Relaxed structures from a DFT study of OH adsorbed on hydroxylated β-Ga2O3(010), with 5.8 terminal OH and 5.8 bridging OH per nm²

They can include metastable forms and reference structures, such as a clean host or a free molecule. Learned potentials proposed many of the starting structures, and made any amorphous part.

A slab (Ga48H33O89, net moment 1 μB), relaxed in r2SCAN+rVV10 with the first 64 atoms held:
170
Lattice="11.595 0 0 -2.9132 11.8541 0 0 0 29" pbc="T T F"
H 0.086 2.013 5
H 5.877 2.017 5.003
H 3.481 5.823 5.08
H 9.279 5.826 5.08
H 0.776 6.104 5.14
H 6.575 6.106 5.142
H 3.143 9.469 5.338
H 8.938 9.467 5.337
O 2.661 6.245 5.365
O 8.458 6.245 5.366
O -0.102 5.953 5.536
O 5.697 5.956 5.538
O 2.764 10.25 5.752
O 8.56 10.249 5.751
O -0.211 1.915 5.909
O 5.583 1.913 5.912
H -0.789 7.461 6.334
H 5.008 7.463 6.335
H 4.661 0.448 6.402
H 10.461 0.448 6.402
H -1.98 11.414 6.382
H 3.818 11.414 6.382
H 4.384 3.201 6.571
H 10.173 3.206 6.567
Ga 0.117 4.928 7.009
Ga 5.914 4.929 7.009
Ga 2.827 6.977 6.999
Ga 8.624 6.977 7
O 1.466 0.061 7.066
O 7.263 0.061 7.067
O -1.32 7.886 7.054
O 4.476 7.888 7.054
O 1.3 11.826 7.138
O 7.098 11.827 7.137
O 1.547 3.789 7.156
O 7.344 3.789 7.156
O 4.306 3.982 7.152
O 10.102 3.982 7.155
O 1.374 8.075 7.207
O 7.172 8.075 7.207
Ga 1.709 9.922 7.244
Ga 7.506 9.922 7.244
Ga 1.116 1.959 7.26
Ga 6.912 1.959 7.261
Ga 2.921 4.041 8.534
Ga 8.717 4.042 8.535
Ga 4.236 1.048 8.644
Ga 10.034 1.049 8.644
O 2.686 2.036 8.598
O 8.483 2.036 8.598
O 0.06 5.902 8.586
O 5.857 5.903 8.587
O 2.857 5.961 8.554
O 8.654 5.961 8.554
Ga -0.029 7.827 8.558
Ga 5.768 7.827 8.558
O 0.17 9.835 8.603
O 5.967 9.835 8.604
Ga -1.381 10.825 8.586
Ga 4.416 10.825 8.587
O 2.834 9.941 8.747
O 8.632 9.941 8.747
O 0.025 1.931 8.768
O 5.823 1.93 8.769
O -1.288 7.88 10.045
O 4.516 7.877 10.047
O 1.544 3.851 10.125
O 7.334 3.854 10.133
O 4.14 3.987 10.076
O 9.938 3.983 10.055
Ga -0.037 4.833 10.066
Ga 5.756 4.843 10.08
Ga 2.906 7.001 10.072
Ga 8.701 7 10.074
O 1.336 8.008 10.133
O 7.131 8.009 10.139
O -1.394 11.82 10.146
O 4.28 0.046 10.185
O 10.073 0.05 10.189
Ga 1.335 1.878 10.204
Ga 7.128 1.876 10.221
Ga 1.549 9.987 10.208
Ga 7.348 9.994 10.213
O 4.393 11.819 10.156
O 2.783 2.055 11.639
O 8.566 2.061 11.644
Ga 2.968 4.055 11.612
Ga 8.765 4.05 11.578
O 0.043 5.89 11.569
O 5.827 5.882 11.603
O 2.823 5.977 11.6
O 8.599 5.967 11.595
Ga -0.11 7.805 11.567
Ga 5.697 7.816 11.571
O 0.103 9.793 11.634
O 5.91 9.812 11.641
Ga 4.36 1.071 11.72
Ga 10.143 1.068 11.736
O 0.167 1.927 11.717
O 5.963 1.948 11.748
O 2.72 9.937 11.733
O 8.52 9.936 11.738
Ga -1.463 10.8 11.685
Ga 4.335 10.806 11.706
O 10.05 4.011 13.02
O -1.378 7.818 13.036
O 4.417 7.892 13.015
O 1.626 3.899 13.124
O 4.198 4.04 13.127
Ga 0.059 4.852 13.08
Ga 5.831 4.86 13.13
Ga 2.835 6.998 13.126
Ga 8.613 6.958 13.146
O 1.267 7.968 13.141
O 4.3 0.017 13.233
Ga 1.42 1.894 13.198
O 7.412 3.911 13.188
O 7.069 7.96 13.153
Ga 1.466 9.942 13.226
Ga 7.272 9.983 13.234
O -1.391 11.821 13.225
O 4.365 11.826 13.249
O 10.116 0.06 13.272
Ga 7.234 1.898 13.257
O 2.885 2.109 14.504
Ga -0.255 7.837 14.539
Ga 5.545 7.869 14.527
O 0.105 2.016 14.618
O 8.615 2.133 14.572
Ga 8.987 3.995 14.572
O 0.118 5.926 14.582
O 5.919 5.971 14.609
O 0.069 9.698 14.583
O 5.884 9.717 14.576
O 5.864 1.965 14.665
Ga 3.032 4.06 14.733
O 8.683 5.917 14.684
O 2.901 6.027 14.692
O 2.781 9.899 14.723
O 8.578 9.9 14.739
Ga 4.3 0.981 14.82
Ga 10.085 1.094 14.845
Ga -1.375 10.809 14.784
Ga 4.437 10.815 14.805
H 5.711 2.785 15.186
H 0.401 2.67 15.294
H 0.649 5.486 15.282
H 5.462 5.487 15.338
H 9.234 6.407 15.358
H 3.436 6.54 15.367
H 8.047 10.344 15.447
H 2.252 10.276 15.464
O 1.497 3.983 15.886
O 4.582 4.031 15.854
O -1.26 7.515 16.057
O 4.534 7.577 16.055
O 9.901 3.845 16.154
O 10.335 0.006 16.267
O 1.556 11.827 16.298
O 4.634 11.519 16.443
O -1.205 11.646 16.37
H 10.264 4.679 16.471
H -1.628 8.298 16.476
H 4.22 8.368 16.5
H 0.852 0.112 16.685
H 6.769 0.152 16.736
H 0.67 11.69 16.679
H 6.555 11.711 16.686
H 1.686 3.833 16.816
H 4.429 4.039 16.802

A slab (Ga48H33O89, net moment 1 μB), relaxed in r2SCAN+rVV10 with the first 64 atoms held:
170
Lattice="11.595 0 0 -2.9132 11.8541 0 0 0 29" pbc="T T F"
H 0.086 2.013 5
H 5.877 2.017 5.003
H 3.481 5.823 5.08
H 9.279 5.826 5.08
H 0.776 6.104 5.14
H 6.575 6.106 5.142
H 3.143 9.469 5.338
H 8.938 9.467 5.337
O 2.661 6.245 5.365
O 8.458 6.245 5.366
O -0.102 5.953 5.536
O 5.697 5.956 5.538
O 2.764 10.25 5.752
O 8.56 10.249 5.751
O -0.211 1.915 5.909
O 5.583 1.913 5.912
H -0.789 7.461 6.334
H 5.008 7.463 6.335
H 4.661 0.448 6.402
H 10.461 0.448 6.402
H -1.98 11.414 6.382
H 3.818 11.414 6.382
H 4.384 3.201 6.571
H 10.173 3.206 6.567
Ga 0.117 4.928 7.009
Ga 5.914 4.929 7.009
Ga 2.827 6.977 6.999
Ga 8.624 6.977 7
O 1.466 0.061 7.066
O 7.263 0.061 7.067
O -1.32 7.886 7.054
O 4.476 7.888 7.054
O 1.3 11.826 7.138
O 7.098 11.827 7.137
O 1.547 3.789 7.156
O 7.344 3.789 7.156
O 4.306 3.982 7.152
O 10.102 3.982 7.155
O 1.374 8.075 7.207
O 7.172 8.075 7.207
Ga 1.709 9.922 7.244
Ga 7.506 9.922 7.244
Ga 1.116 1.959 7.26
Ga 6.912 1.959 7.261
Ga 2.921 4.041 8.534
Ga 8.717 4.042 8.535
Ga 4.236 1.048 8.644
Ga 10.034 1.049 8.644
O 2.686 2.036 8.598
O 8.483 2.036 8.598
O 0.06 5.902 8.586
O 5.857 5.903 8.587
O 2.857 5.961 8.554
O 8.654 5.961 8.554
Ga -0.029 7.827 8.558
Ga 5.768 7.827 8.558
O 0.17 9.835 8.603
O 5.967 9.835 8.604
Ga -1.381 10.825 8.586
Ga 4.416 10.825 8.587
O 2.834 9.941 8.747
O 8.632 9.941 8.747
O 0.025 1.931 8.768
O 5.823 1.93 8.769
O -1.293 7.882 10.04
O 4.508 7.88 10.041
O 1.544 3.85 10.135
O 7.338 3.849 10.135
O 4.144 3.984 10.063
O 9.946 3.979 10.052
Ga -0.034 4.837 10.07
Ga 5.76 4.841 10.075
Ga 2.901 7 10.074
Ga 8.697 7 10.072
O 1.333 8.011 10.136
O 7.128 8.01 10.138
O -1.399 11.822 10.144
O 4.278 0.047 10.189
O 10.072 0.047 10.185
Ga 1.332 1.878 10.208
Ga 7.124 1.874 10.223
Ga 1.554 9.989 10.211
Ga 7.342 9.99 10.207
O 4.393 11.818 10.157
Ga 8.782 4.042 11.573
Ga 2.989 4.054 11.598
O 0.043 5.899 11.574
O 5.84 5.894 11.583
O 2.813 5.974 11.601
O 8.618 5.958 11.591
Ga -0.121 7.812 11.562
Ga 5.677 7.816 11.566
O 0.1 9.793 11.641
O 5.893 9.81 11.64
Ga 4.361 1.063 11.732
Ga 10.144 1.058 11.729
O 0.162 1.927 11.731
O 2.78 2.054 11.653
O 8.572 2.06 11.659
O 2.712 9.939 11.744
O 8.506 9.94 11.734
Ga -1.472 10.795 11.676
Ga 4.322 10.816 11.713
O 5.969 1.933 11.752
O 10.097 3.987 13.017
O -1.411 7.858 13.017
O 4.396 7.88 13.017
O 4.243 4.028 13.069
Ga 0.085 4.883 13.093
Ga 5.852 4.876 13.106
Ga 2.818 6.983 13.138
Ga 8.598 6.966 13.127
O 7.051 7.961 13.145
Ga 1.423 1.889 13.194
O 1.631 3.895 13.153
O 7.43 3.908 13.183
O 1.244 7.952 13.164
Ga 1.449 9.95 13.229
Ga 7.243 9.967 13.218
O -1.4 11.812 13.211
O 4.288 0.022 13.252
O 10.08 0.043 13.26
Ga 7.226 1.905 13.268
O 4.368 11.834 13.264
Ga 9.02 4.011 14.54
Ga -0.293 7.837 14.527
Ga 5.519 7.86 14.527
O 2.84 2.108 14.565
O 8.63 2.169 14.624
Ga 3.136 4.05 14.637
O 0.108 5.943 14.616
O 5.921 5.976 14.597
O 0.047 9.695 14.61
O 5.861 9.708 14.579
O 0.163 1.886 14.729
O 5.867 1.957 14.68
O 8.651 5.908 14.661
O 2.89 5.974 14.692
O 2.755 9.89 14.73
O 8.548 9.881 14.746
Ga 4.284 0.994 14.825
Ga 10.063 1.057 14.828
Ga -1.404 10.795 14.751
Ga 4.41 10.801 14.803
H 5.697 2.793 15.181
H -0.373 5.449 15.331
H 5.483 5.473 15.328
H 9.195 6.412 15.338
H 0.71 1.411 15.405
H 3.412 6.486 15.376
H 7.999 10.33 15.436
H 2.223 10.258 15.471
H 0.964 3.4 15.8
O 4.654 4.033 15.809
O 10.277 4.12 15.929
O -1.369 7.526 16.013
O 1.879 3.596 16.098
O 4.505 7.56 16.05
O -1.404 11.845 16.243
H -1.844 8.3 16.326
O 1.507 11.833 16.307
O 7.332 11.828 16.273
O 4.584 11.505 16.449
H 4.172 8.347 16.49
H 6.706 0.121 16.738
H 4.408 3.965 16.736
H -2.225 11.721 16.743
H 0.629 11.728 16.705
H 6.447 11.682 16.656
H 9.927 4.306 16.804

A slab (Ga48H33O89, net moment 1 μB), relaxed in r2SCAN+rVV10 with the first 64 atoms held:
170
Lattice="11.595 0 0 -2.9132 11.8541 0 0 0 29" pbc="T T F"
H 0.086 2.013 5
H 5.877 2.017 5.003
H 3.481 5.823 5.08
H 9.279 5.826 5.08
H 0.776 6.104 5.14
H 6.575 6.106 5.142
H 3.143 9.469 5.338
H 8.938 9.467 5.337
O 2.661 6.245 5.365
O 8.458 6.245 5.366
O -0.102 5.953 5.536
O 5.697 5.956 5.538
O 2.764 10.25 5.752
O 8.56 10.249 5.751
O -0.211 1.915 5.909
O 5.583 1.913 5.912
H -0.789 7.461 6.334
H 5.008 7.463 6.335
H 4.661 0.448 6.402
H 10.461 0.448 6.402
H -1.98 11.414 6.382
H 3.818 11.414 6.382
H 4.384 3.201 6.571
H 10.173 3.206 6.567
Ga 0.117 4.928 7.009
Ga 5.914 4.929 7.009
Ga 2.827 6.977 6.999
Ga 8.624 6.977 7
O 1.466 0.061 7.066
O 7.263 0.061 7.067
O -1.32 7.886 7.054
O 4.476 7.888 7.054
O 1.3 11.826 7.138
O 7.098 11.827 7.137
O 1.547 3.789 7.156
O 7.344 3.789 7.156
O 4.306 3.982 7.152
O 10.102 3.982 7.155
O 1.374 8.075 7.207
O 7.172 8.075 7.207
Ga 1.709 9.922 7.244
Ga 7.506 9.922 7.244
Ga 1.116 1.959 7.26
Ga 6.912 1.959 7.261
Ga 2.921 4.041 8.534
Ga 8.717 4.042 8.535
Ga 4.236 1.048 8.644
Ga 10.034 1.049 8.644
O 2.686 2.036 8.598
O 8.483 2.036 8.598
O 0.06 5.902 8.586
O 5.857 5.903 8.587
O 2.857 5.961 8.554
O 8.654 5.961 8.554
Ga -0.029 7.827 8.558
Ga 5.768 7.827 8.558
O 0.17 9.835 8.603
O 5.967 9.835 8.604
Ga -1.381 10.825 8.586
Ga 4.416 10.825 8.587
O 2.834 9.941 8.747
O 8.632 9.941 8.747
O 0.025 1.931 8.768
O 5.823 1.93 8.769
O 4.149 3.976 10.048
O 9.944 3.981 10.049
O -1.291 7.879 10.038
O 1.541 3.846 10.128
O 7.336 3.849 10.133
Ga -0.036 4.835 10.067
Ga 5.758 4.841 10.073
Ga 2.903 7.003 10.074
Ga 8.692 7.008 10.072
O 4.509 7.883 10.051
O 1.334 8.015 10.14
O 7.122 8.016 10.14
O 4.279 0.046 10.188
O 10.064 0.049 10.188
Ga 1.33 1.868 10.216
Ga 7.127 1.869 10.219
Ga 1.551 9.991 10.214
Ga 7.341 9.992 10.197
O -1.397 11.814 10.155
O 4.392 11.811 10.162
Ga 2.977 4.041 11.561
Ga 8.773 4.054 11.56
O 0.059 5.899 11.565
O 5.839 5.896 11.58
O 2.825 5.962 11.591
O 8.604 5.971 11.594
Ga -0.12 7.811 11.562
Ga 5.668 7.814 11.594
O 0.092 9.797 11.648
Ga 4.348 1.065 11.73
Ga 10.142 1.067 11.733
O 0.165 1.917 11.731
O 5.968 1.917 11.743
O 2.77 2.053 11.654
O 8.566 2.063 11.658
O 5.885 9.809 11.659
O 8.509 9.94 11.711
Ga -1.475 10.813 11.709
Ga 4.313 10.813 11.72
O 2.705 9.939 11.757
O 4.284 3.984 13.002
O 10.076 4.016 12.996
O -1.397 7.824 13.01
O 1.623 3.9 13.149
Ga 0.073 4.894 13.088
Ga 5.859 4.893 13.102
Ga 2.817 6.955 13.141
Ga 8.591 6.982 13.135
O 4.41 7.835 13.063
Ga 1.393 1.891 13.248
O 7.421 3.916 13.169
O 1.259 7.949 13.173
O 7.022 7.947 13.161
Ga 1.427 9.956 13.233
Ga 7.254 9.966 13.182
O 4.26 0.032 13.252
O 10.06 0.032 13.257
Ga 7.202 1.911 13.253
O -1.453 11.818 13.267
O 4.348 11.832 13.274
Ga 3.184 3.987 14.508
Ga 8.996 3.994 14.511
Ga -0.3 7.854 14.531
O 5.768 9.762 14.524
O 0.003 1.981 14.612
O 2.753 2.158 14.631
O 8.567 2.162 14.619
O 0.083 5.949 14.61
Ga 5.525 7.798 14.63
O 0.038 9.703 14.584
O 8.593 9.796 14.572
O 5.809 1.946 14.651
O 2.82 5.854 14.655
O 5.853 5.895 14.664
O 8.631 5.895 14.666
Ga 4.181 1.03 14.813
Ga 10.005 1.02 14.832
O 2.703 9.928 14.792
Ga -1.433 10.787 14.811
Ga 4.321 10.883 14.856
H -0.036 2.743 15.217
H 5.767 2.711 15.252
H -0.372 5.476 15.345
H 3.337 6.417 15.336
H 5.372 5.375 15.358
H 9.12 6.39 15.375
H 8.124 9.507 15.379
H 2.138 10.364 15.48
O 4.486 4.011 15.89
O 10.3 4.051 15.873
O 4.148 7.609 15.92
H 3.522 8.343 15.88
O -1.337 7.546 16.035
O 6.81 8.462 16.015
O 1.451 11.851 16.286
O 10.215 0.164 16.39
O -1.352 11.459 16.471
O 4.525 11.556 16.502
H -1.544 8.31 16.581
H 0.574 11.699 16.681
H -2.216 11.81 16.735
H 9.34 -0.001 16.776
H 6.606 0.071 16.823
H 9.998 3.934 16.777
H 4.159 4.008 16.793
H 6.244 8.747 16.75

A slab (Ga48H33O89, net moment 1 μB), relaxed in r2SCAN+rVV10 with the first 64 atoms held:
170
Lattice="11.595 0 0 -2.9132 11.8541 0 0 0 29" pbc="T T F"
H 0.086 2.013 5
H 5.877 2.017 5.003
H 3.481 5.823 5.08
H 9.279 5.826 5.08
H 0.776 6.104 5.14
H 6.575 6.106 5.142
H 3.143 9.469 5.338
H 8.938 9.467 5.337
O 2.661 6.245 5.365
O 8.458 6.245 5.366
O -0.102 5.953 5.536
O 5.697 5.956 5.538
O 2.764 10.25 5.752
O 8.56 10.249 5.751
O -0.211 1.915 5.909
O 5.583 1.913 5.912
H -0.789 7.461 6.334
H 5.008 7.463 6.335
H 4.661 0.448 6.402
H 10.461 0.448 6.402
H -1.98 11.414 6.382
H 3.818 11.414 6.382
H 4.384 3.201 6.571
H 10.173 3.206 6.567
Ga 0.117 4.928 7.009
Ga 5.914 4.929 7.009
Ga 2.827 6.977 6.999
Ga 8.624 6.977 7
O 1.466 0.061 7.066
O 7.263 0.061 7.067
O -1.32 7.886 7.054
O 4.476 7.888 7.054
O 1.3 11.826 7.138
O 7.098 11.827 7.137
O 1.547 3.789 7.156
O 7.344 3.789 7.156
O 4.306 3.982 7.152
O 10.102 3.982 7.155
O 1.374 8.075 7.207
O 7.172 8.075 7.207
Ga 1.709 9.922 7.244
Ga 7.506 9.922 7.244
Ga 1.116 1.959 7.26
Ga 6.912 1.959 7.261
Ga 2.921 4.041 8.534
Ga 8.717 4.042 8.535
Ga 4.236 1.048 8.644
Ga 10.034 1.049 8.644
O 2.686 2.036 8.598
O 8.483 2.036 8.598
O 0.06 5.902 8.586
O 5.857 5.903 8.587
O 2.857 5.961 8.554
O 8.654 5.961 8.554
Ga -0.029 7.827 8.558
Ga 5.768 7.827 8.558
O 0.17 9.835 8.603
O 5.967 9.835 8.604
Ga -1.381 10.825 8.586
Ga 4.416 10.825 8.587
O 2.834 9.941 8.747
O 8.632 9.941 8.747
O 0.025 1.931 8.768
O 5.823 1.93 8.769
O -1.29 7.879 10.041
O 4.504 7.882 10.04
O 1.541 3.849 10.135
O 7.341 3.85 10.135
O 4.148 3.979 10.052
O 9.941 3.985 10.064
Ga -0.038 4.841 10.075
Ga 5.763 4.837 10.071
Ga 2.899 7 10.072
Ga 8.698 7 10.074
O 1.331 8.01 10.138
O 7.13 8.011 10.137
O 4.398 11.821 10.145
O 4.274 0.047 10.185
O 10.075 0.048 10.189
Ga 1.326 1.874 10.223
Ga 7.13 1.878 10.209
Ga 1.544 9.99 10.207
Ga 7.351 9.99 10.211
O -1.405 11.818 10.156
Ga 2.984 4.042 11.573
Ga 8.786 4.055 11.599
O 0.042 5.894 11.583
O 5.84 5.899 11.575
O 2.82 5.958 11.591
O 8.609 5.974 11.601
Ga -0.121 7.816 11.566
Ga 5.676 7.813 11.563
O 0.095 9.81 11.64
O 5.897 9.794 11.642
Ga 4.345 1.059 11.729
Ga 10.158 1.063 11.733
O 5.959 1.927 11.731
O 2.773 2.06 11.659
O 8.577 2.055 11.654
O 2.708 9.94 11.735
O 8.509 9.94 11.745
Ga -1.476 10.817 11.713
Ga 4.325 10.795 11.678
O 0.171 1.933 11.752
O 4.298 3.987 13.017
O -1.403 7.88 13.017
O 4.385 7.859 13.016
O 10.039 4.029 13.07
Ga 0.053 4.877 13.106
Ga 5.881 4.883 13.094
Ga 2.799 6.966 13.126
Ga 8.614 6.984 13.138
O 1.253 7.962 13.145
Ga 7.219 1.89 13.195
O 1.631 3.909 13.183
O 7.427 3.895 13.154
O 7.04 7.952 13.165
Ga 7.245 9.95 13.23
Ga 1.445 9.968 13.219
O 4.396 11.812 13.212
O 4.282 0.044 13.26
O 10.085 0.022 13.252
Ga 1.427 1.906 13.268
O -1.431 11.834 13.264
Ga 3.22 4.012 14.541
Ga 5.502 7.838 14.527
Ga -0.281 7.86 14.527
O 8.637 2.109 14.565
O 2.831 2.17 14.624
Ga 8.932 4.051 14.639
O 5.903 5.943 14.617
O 0.122 5.977 14.597
O 0.062 9.708 14.578
O 5.844 9.696 14.61
O 5.959 1.887 14.73
O 0.067 1.958 14.68
O 2.851 5.909 14.661
O 8.686 5.975 14.692
O 2.749 9.883 14.747
O 8.551 9.891 14.73
Ga 10.081 0.994 14.826
Ga 4.264 1.058 14.829
Ga -1.389 10.803 14.804
Ga 4.392 10.795 14.753
H -0.102 2.794 15.181
H 5.419 5.449 15.332
H -0.316 5.474 15.328
H 3.395 6.414 15.337
H 6.505 1.412 15.406
H 9.207 6.488 15.376
H 2.2 10.332 15.437
H 8.019 10.258 15.472
H 6.764 3.399 15.804
O 10.452 4.034 15.809
O 4.476 4.122 15.93
O 4.425 7.526 16.012
O -1.295 7.56 16.05
O 7.678 3.595 16.1
O 4.394 11.847 16.244
H 3.949 8.301 16.324
O 1.533 11.829 16.273
O 7.303 11.833 16.309
O -1.215 11.507 16.448
H -1.627 8.346 16.491
H 0.907 0.121 16.739
H 10.206 3.967 16.736
H 0.648 11.683 16.656
H 3.576 11.722 16.747
H 6.425 11.727 16.705
H 4.124 4.317 16.803

A slab (Ga48H33O89, net moment 1 μB), relaxed in r2SCAN+rVV10 with the first 64 atoms held:
170
Lattice="11.595 0 0 -2.9132 11.8541 0 0 0 29" pbc="T T F"
H 0.086 2.013 5
H 5.877 2.017 5.003
H 3.481 5.823 5.08
H 9.279 5.826 5.08
H 0.776 6.104 5.14
H 6.575 6.106 5.142
H 3.143 9.469 5.338
H 8.938 9.467 5.337
O 2.661 6.245 5.365
O 8.458 6.245 5.366
O -0.102 5.953 5.536
O 5.697 5.956 5.538
O 2.764 10.25 5.752
O 8.56 10.249 5.751
O -0.211 1.915 5.909
O 5.583 1.913 5.912
H -0.789 7.461 6.334
H 5.008 7.463 6.335
H 4.661 0.448 6.402
H 10.461 0.448 6.402
H -1.98 11.414 6.382
H 3.818 11.414 6.382
H 4.384 3.201 6.571
H 10.173 3.206 6.567
Ga 0.117 4.928 7.009
Ga 5.914 4.929 7.009
Ga 2.827 6.977 6.999
Ga 8.624 6.977 7
O 1.466 0.061 7.066
O 7.263 0.061 7.067
O -1.32 7.886 7.054
O 4.476 7.888 7.054
O 1.3 11.826 7.138
O 7.098 11.827 7.137
O 1.547 3.789 7.156
O 7.344 3.789 7.156
O 4.306 3.982 7.152
O 10.102 3.982 7.155
O 1.374 8.075 7.207
O 7.172 8.075 7.207
Ga 1.709 9.922 7.244
Ga 7.506 9.922 7.244
Ga 1.116 1.959 7.26
Ga 6.912 1.959 7.261
Ga 2.921 4.041 8.534
Ga 8.717 4.042 8.535
Ga 4.236 1.048 8.644
Ga 10.034 1.049 8.644
O 2.686 2.036 8.598
O 8.483 2.036 8.598
O 0.06 5.902 8.586
O 5.857 5.903 8.587
O 2.857 5.961 8.554
O 8.654 5.961 8.554
Ga -0.029 7.827 8.558
Ga 5.768 7.827 8.558
O 0.17 9.835 8.603
O 5.967 9.835 8.604
Ga -1.381 10.825 8.586
Ga 4.416 10.825 8.587
O 2.834 9.941 8.747
O 8.632 9.941 8.747
O 0.025 1.931 8.768
O 5.823 1.93 8.769
O 4.155 3.976 10.048
O 1.544 3.847 10.123
O 7.338 3.856 10.128
O 9.943 3.982 10.05
Ga -0.035 4.834 10.06
Ga 5.761 4.849 10.079
Ga 2.898 7.008 10.067
Ga 8.705 7.006 10.077
O -1.282 7.881 10.058
O 4.513 7.875 10.056
O 1.333 8.015 10.139
O 7.13 8.009 10.144
O 4.276 0.042 10.181
O 10.071 0.04 10.185
Ga 1.33 1.869 10.213
Ga 7.126 1.874 10.213
Ga 1.548 9.984 10.211
Ga 7.347 9.983 10.215
O -1.406 11.813 10.154
O 4.396 11.818 10.155
O 2.775 2.056 11.642
O 8.567 2.062 11.649
Ga 2.983 4.039 11.555
Ga 8.766 4.064 11.559
O 0.065 5.897 11.558
O 5.845 5.892 11.595
O 2.829 5.957 11.581
O 8.626 5.982 11.606
Ga -0.124 7.816 11.608
Ga 5.684 7.806 11.588
O 0.089 9.808 11.643
Ga 4.35 1.064 11.715
Ga 10.145 1.067 11.72
O 0.163 1.926 11.726
O 5.956 1.944 11.736
O 5.89 9.789 11.652
O 2.706 9.954 11.749
Ga -1.483 10.809 11.706
Ga 4.325 10.809 11.706
O 8.507 9.923 11.754
O 4.258 4.018 13.029
O 10.076 3.997 12.997
O 1.611 3.869 13.133
O 7.433 3.913 13.141
Ga 0.068 4.87 13.054
Ga 5.865 4.877 13.123
Ga 2.81 6.967 13.114
O -1.329 7.787 13.111
O 4.399 7.833 13.068
O 1.276 7.97 13.136
O 10.062 0.044 13.245
Ga 1.4 1.881 13.238
Ga 7.215 1.906 13.219
Ga 8.642 6.973 13.167
O 7.061 7.942 13.198
Ga 1.416 9.982 13.216
Ga 7.241 9.964 13.239
O -1.449 11.832 13.247
O 4.368 11.837 13.246
O 4.273 0.063 13.252
Ga 3.128 3.986 14.51
Ga 8.992 4.01 14.514
O 0.022 1.959 14.641
O 2.781 2.154 14.621
O 8.559 2.178 14.639
O 0.189 5.874 14.614
O 5.826 5.926 14.64
Ga 5.529 7.848 14.58
O 0.022 9.734 14.55
O 5.837 9.726 14.567
O 5.851 2.047 14.666
O 2.63 5.874 14.656
O 8.627 5.873 14.687
Ga -0.157 7.853 14.686
Ga 9.995 1.038 14.808
Ga 4.239 1.077 14.806
O 8.524 9.924 14.765
O 2.694 9.97 14.783
Ga -1.416 10.817 14.803
Ga 4.389 10.807 14.792
H -0.035 2.736 15.227
H -0.273 5.35 15.326
H 5.293 5.466 15.34
H 9.195 6.41 15.354
H 2.175 10.541 15.425
H 6.374 1.948 15.477
H 7.985 10.356 15.473
O 10.354 4.037 15.849
H 2.031 8.584 15.774
H 1.955 7.056 15.882
O 4.2 4.307 15.998
O -1.457 7.445 15.976
O 1.42 7.861 16.026
O 4.612 7.7 16.159
O 4.472 0.017 16.26
O 10.191 0.01 16.279
H -1.908 8.205 16.355
O -1.183 11.571 16.42
O 4.473 11.71 16.358
H 0.675 11.708 16.645
H 0.95 0.195 16.723
H 3.777 4.868 16.656
H 4.686 8.482 16.715
H 6.408 11.735 16.692
H 10.067 4.136 16.761
H 3.598 11.772 16.766
